Relaxed surfaces of Te3S2O15 (C2/c)

Miller indices refer to the conventional cell with roughly a = 26.5 Å, b = 4.9 Å, c = 7.1 Å, beta = 98.1°. A slab's termination, or an adsorbate's site, needn't be the most stable one. Unless it was free, the lattice is the bulk crystal's, which may come from another functional.

A (100) slab (30 O, 4 S and 6 Te atoms), relaxed in r2SCAN+D4 with the first 12 atoms held:
40
Lattice="5.0401 0 0 0 7.0564 0 0 0 25.8027" pbc="T T F"
O 3.445 2.127 11.27
O 1.595 5.656 11.27
O 0.938 1.196 11.954
O 4.102 4.725 11.954
Te 2.52 1.755 12.901
O 1.821 3.519 12.901
Te 2.52 5.283 12.901
O 3.219 7.047 12.901
O 4.102 2.314 13.849
O 0.938 5.842 13.849
O 1.595 1.383 14.532
O 3.445 4.911 14.532
O 0.364 0.226 7.17
O 4.676 3.754 7.17
O 2.295 3.216 7.629
O 2.745 6.744 7.629
S 3.637 3.377 8.042
S 1.403 6.905 8.042
O 4.004 1.996 8.754
O 1.036 5.525 8.754
O 1.482 0.861 9.301
O 3.558 4.39 9.301
Te 5.024 1.569 10.332
O 0.778 3.325 10.32
Te 0.016 5.097 10.332
O 4.262 6.853 10.32
O 4.262 0.186 15.483
Te 0.016 1.941 15.471
O 0.778 3.714 15.483
Te 5.024 5.469 15.471
O 3.558 2.649 16.502
O 1.482 6.177 16.502
O 1.036 1.514 17.049
O 4.004 5.042 17.049
S 1.403 0.133 17.761
S 3.637 3.661 17.761
O 2.745 0.294 18.173
O 2.295 3.822 18.173
O 4.676 3.284 18.633
O 0.364 6.812 18.633
